Relaxed crystal structures

NaTaH4 (P4/mmm), relaxed in r2SCAN:
{"group": "P4/mmm", "cell": {"a": 3.076, "c": 5.593}, "sites": [["Na", "1a", 0, 0, 0], ["Ta", "1d", 0.5, 0.5, 0.5], ["H", "4i", 0, 0.5, 0.291]]}

TiVH4 (P4/mmm), no spin, relaxed in r2SCAN:
{"group": "P4/mmm", "cell": {"a": 3.046, "c": 4.27}, "sites": [["Ti", "1a", 0, 0, 0], ["V", "1d", 0.5, 0.5, 0.5], ["H", "4i", 0, 0.5, 0.2633]]}

ScCrH4 (P4/mmm), no spin, relaxed in r2SCAN:
{"group": "P4/mmm", "cell": {"a": 3.134, "c": 4.314}, "sites": [["Sc", "1a", 0, 0, 0], ["Cr", "1d", 0.5, 0.5, 0.5], ["H", "4i", 0, 0.5, 0.2921]]}

CaVH4 (P4/mmm), relaxed in r2SCAN:
{"group": "P4/mmm", "cell": {"a": 3.353, "c": 4.936}, "sites": [["Ca", "1a", 0, 0, 0], ["V", "1d", 0.5, 0.5, 0.5], ["H", "4i", 0, 0.5, 0.3]]}

LiVH4 (P4/mmm), relaxed in r2SCAN:
{"group": "P4/mmm", "cell": {"a": 3.017, "c": 4.538}, "sites": [["Li", "1a", 0, 0, 0], ["V", "1d", 0.5, 0.5, 0.5], ["H", "4i", 0, 0.5, 0.2733]]}

LiVH4 (P4/mmm), no spin, relaxed in r2SCAN:
{"group": "P4/mmm", "cell": {"a": 2.848, "c": 4.753}, "sites": [["Li", "1a", 0, 0, 0], ["V", "1d", 0.5, 0.5, 0.5], ["H", "4i", 0, 0.5, 0.2707]]}

NaVH4 (P4/mmm), relaxed in r2SCAN:
{"group": "P4/mmm", "cell": {"a": 3.109, "c": 5.177}, "sites": [["Na", "1a", 0, 0, 0], ["V", "1d", 0.5, 0.5, 0.5], ["H", "4i", 0, 0.5, 0.3065]]}
